Relaxed point defects in In5AlGa2As8 (I-4m2)

Each is one defect in a periodic cell, named by the atoms that it adds and removes. Nearby atoms may have rearranged, and its site needn't be the most stable one. Unless it was free, the lattice is the bulk crystal's, which may come from another functional.

As in place of one Al atom (Al7As65Ga16In40, charge +2), relaxed in r2SCAN:
128
Lattice="-16.799 0 0 0 -16.799 0 -8.3995 -8.3995 11.9092" pbc="T T T"
Ga -8.411 -12.627 0.017
Ga -12.601 -8.408 0.008
In -8.399 -8.401 0.038
Ga -4.203 -8.408 0.015
In 0 -8.4 0.001
Ga -8.412 -4.182 0.016
Al -4.215 -4.202 -0.001
In -8.407 -0.003 -0.001
As -14.614 -16.791 1.388
As -10.594 -16.793 1.423
As -6.22 -16.793 1.425
As -2.196 -16.791 1.38
As -14.716 -12.586 1.364
As -10.514 -12.592 1.369
As -6.307 -12.592 1.369
As -2.103 -12.584 1.363
As -14.615 -8.391 1.431
As -10.595 -8.393 1.434
As -6.206 -8.393 1.441
As -2.184 -8.39 1.429
As -14.716 -4.196 1.369
As -10.515 -4.197 1.368
As -6.307 -4.198 1.367
As -2.102 -4.198 1.369
In -14.636 -14.709 2.939
In -2.155 -14.712 2.932
In -14.639 -2.075 2.938
In -2.152 -2.072 2.932
In -10.475 -14.689 2.965
In -6.319 -14.688 2.964
In -18.893 -10.493 2.979
In -14.692 -10.496 2.98
In -10.483 -10.499 2.979
In -6.306 -10.502 2.982
In -18.895 -6.288 2.983
In -14.691 -6.287 2.983
In -10.485 -6.286 2.981
In -6.303 -6.284 2.984
In -10.473 -2.1 2.962
In -6.321 -2.102 2.961
As -12.582 -18.832 4.524
As -4.21 -18.832 4.517
As -12.582 -14.77 4.529
As -4.209 -14.77 4.522
As -12.592 -10.408 4.524
As -4.196 -10.408 4.522
As -12.592 -6.395 4.529
As -4.196 -6.394 4.527
As -16.8 -18.909 4.562
As -8.396 -18.908 4.587
As -16.801 -14.697 4.554
As -8.397 -14.707 4.588
As -16.795 -10.512 4.581
As -8.396 -10.504 4.587
As -16.795 -6.295 4.584
As -8.396 -6.312 4.588
Ga -12.573 -16.803 5.888
Al -8.408 -16.807 5.939
Ga -4.248 -16.804 5.878
Ga -8.407 -12.602 5.946
Ga -8.408 -4.213 5.946
Ga -16.806 -21.041 6.024
As -16.797 -16.8 5.954
Ga -16.805 -12.569 6.021
In -12.582 -12.581 5.956
In -4.22 -12.583 5.954
Al -16.811 -8.405 5.966
Ga -12.607 -8.403 5.957
Al -8.411 -8.408 5.952
Ga -4.219 -8.403 5.954
In -12.583 -4.219 5.956
In -4.22 -4.217 5.954
As -18.909 -16.797 7.339
As -10.513 -16.794 7.325
As -6.298 -16.794 7.321
As -18.913 -8.395 7.315
As -14.71 -8.395 7.316
As -10.507 -8.395 7.316
As -6.315 -8.394 7.316
As -18.833 -21.006 7.388
As -14.772 -21.008 7.383
As -10.408 -20.994 7.386
As -6.399 -20.993 7.376
As -14.695 -16.798 7.357
As -18.832 -12.582 7.385
As -14.772 -12.581 7.381
As -10.407 -12.592 7.385
As -6.399 -12.592 7.376
In -23.088 -18.895 8.922
In -10.49 -18.892 8.929
In -23.086 -14.691 8.923
In -10.492 -14.694 8.927
In -23.087 -10.485 8.923
In -18.9 -10.47 8.943
In -14.69 -10.471 8.941
In -10.5 -10.481 8.927
In -23.086 -6.302 8.92
In -18.901 -6.32 8.941
In -14.689 -6.318 8.94
In -10.502 -6.307 8.923
In -14.712 -18.955 8.974
In -18.869 -18.947 8.97
In -18.872 -14.642 8.969
In -14.707 -14.635 8.972
As -20.999 -23.103 10.535
As -12.593 -23.104 10.535
As -16.796 -23.017 10.48
As -8.396 -23.006 10.467
As -16.792 -18.993 10.526
As -8.389 -18.983 10.481
As -20.996 -18.899 10.535
As -12.584 -18.9 10.542
As -20.995 -14.716 10.536
As -12.583 -14.716 10.543
As -16.791 -14.613 10.52
As -8.389 -14.618 10.479
As -16.795 -10.588 10.482
As -8.395 -10.595 10.472
As -20.999 -10.513 10.537
As -12.593 -10.512 10.537
Al -21.002 -21.012 11.906
Al -12.619 -21.016 11.907
Ga -8.41 -21.003 11.893
Al -21.007 -12.606 11.907
Ga -8.41 -12.601 11.897
Ga -20.986 -8.408 11.887
Ga -12.629 -8.408 11.888
In -8.402 -8.4 11.871

Ga in place of one As atom (Al8As63Ga17In40, charge -2), relaxed in r2SCAN:
128
Lattice="-16.799 0 0 0 -16.799 0 -8.3995 -8.3995 11.9092" pbc="T T T"
In -16.792 -16.8 0.02
Ga -12.599 -16.807 0.023
In -8.397 -16.796 0.006
Ga -16.803 -12.595 0.009
Al -12.61 -12.602 0.012
Ga -8.416 -12.587 0.003
Ga -12.599 -8.41 0.009
In -0.003 -8.402 0.002
Al -12.61 -4.216 0.007
Ga -8.414 -4.212 0.009
Al -4.197 -4.219 0.003
Ga -0.004 -4.214 0.006
Ga -4.191 -0.007 0.007
As -10.577 -16.789 1.438
As -6.206 -16.791 1.439
As -2.186 -16.79 1.442
As -14.704 -12.604 1.381
As -10.51 -12.589 1.368
As -6.301 -12.594 1.366
As -2.111 -12.588 1.362
As -14.614 -8.397 1.433
As -10.579 -8.396 1.427
As -6.213 -8.392 1.425
As -2.193 -8.395 1.429
As -14.703 -4.191 1.375
As -10.513 -4.2 1.365
As -6.3 -4.19 1.372
As -2.108 -4.198 1.362
As -14.608 -16.794 1.452
In -14.683 -18.905 3.017
In -6.289 -18.903 2.989
In -18.863 -14.663 2.981
In -14.679 -14.686 3.025
In -10.495 -14.666 2.981
In -6.286 -14.677 2.99
In -18.877 -10.498 2.976
In -14.694 -10.502 2.985
In -10.489 -10.499 2.978
In -6.296 -10.496 2.973
In -18.879 -6.291 2.975
In -14.691 -6.289 2.984
In -10.49 -6.291 2.977
In -6.293 -6.29 2.977
In -18.871 -2.118 2.974
In -10.483 -2.115 2.972
As -12.552 -18.809 4.52
As -4.183 -18.808 4.533
As -12.556 -14.808 4.538
As -4.181 -14.796 4.535
As -12.588 -10.426 4.536
As -4.19 -10.419 4.531
As -12.587 -6.389 4.537
As -4.189 -6.386 4.535
As -16.812 -18.917 4.58
As -8.387 -18.899 4.592
As -16.805 -14.712 4.592
As -8.387 -14.715 4.59
As -16.791 -10.513 4.594
As -8.391 -10.51 4.593
As -16.792 -6.316 4.59
As -8.392 -6.308 4.593
Ga -12.613 -8.408 5.949
In -20.986 -20.994 5.966
In -12.628 -20.983 5.956
Ga -8.409 -21 5.966
Ga -21.009 -16.803 5.981
Al -16.8 -16.818 5.984
Ga -12.683 -16.816 6.034
Al -8.401 -16.806 5.979
In -20.986 -12.608 5.965
Ga -16.773 -12.618 5.969
In -12.629 -12.625 5.962
Ga -8.409 -12.617 5.966
Al -16.797 -8.412 5.951
Al -8.41 -8.408 5.957
Ga -4.2 -8.404 5.957
Ga -16.775 -4.208 5.961
As -18.927 -16.793 7.32
Ga -14.739 -16.781 7.256
As -10.484 -16.792 7.305
As -6.309 -16.793 7.328
As -18.895 -8.394 7.329
As -14.705 -8.392 7.321
As -10.506 -8.394 7.326
As -6.307 -8.394 7.324
As -18.798 -20.987 7.393
As -14.789 -20.988 7.414
As -10.423 -20.984 7.387
As -6.385 -20.992 7.386
As -18.8 -12.597 7.395
As -14.787 -12.593 7.425
As -10.422 -12.6 7.39
As -6.385 -12.594 7.386
In -23.081 -23.095 8.939
In -18.887 -23.092 8.94
In -10.499 -23.089 8.935
In -23.084 -18.884 8.943
In -10.522 -18.861 8.94
In -14.676 -18.753 8.859
In -14.676 -14.824 8.869
In -23.082 -14.701 8.941
In -10.525 -14.723 8.938
In -23.083 -10.49 8.94
In -18.886 -10.492 8.943
In -14.682 -10.486 8.923
In -10.497 -10.495 8.938
In -14.679 -6.293 8.919
In -18.859 -18.87 8.952
In -18.86 -14.714 8.951
As -16.781 -23.009 10.49
As -8.39 -23.014 10.489
As -16.751 -19.007 10.489
As -8.398 -18.991 10.481
As -20.984 -18.911 10.545
As -20.984 -14.708 10.545
As -16.755 -14.587 10.493
As -8.398 -14.615 10.477
As -16.782 -10.588 10.497
As -8.39 -10.589 10.493
As -20.988 -23.105 10.553
As -12.592 -23.102 10.551
As -12.61 -18.921 10.552
As -12.607 -14.684 10.557
As -20.989 -10.51 10.553
As -12.592 -10.509 10.553
Al -12.597 -20.989 11.907
In -16.799 -16.799 11.879
Ga -12.598 -16.805 11.888
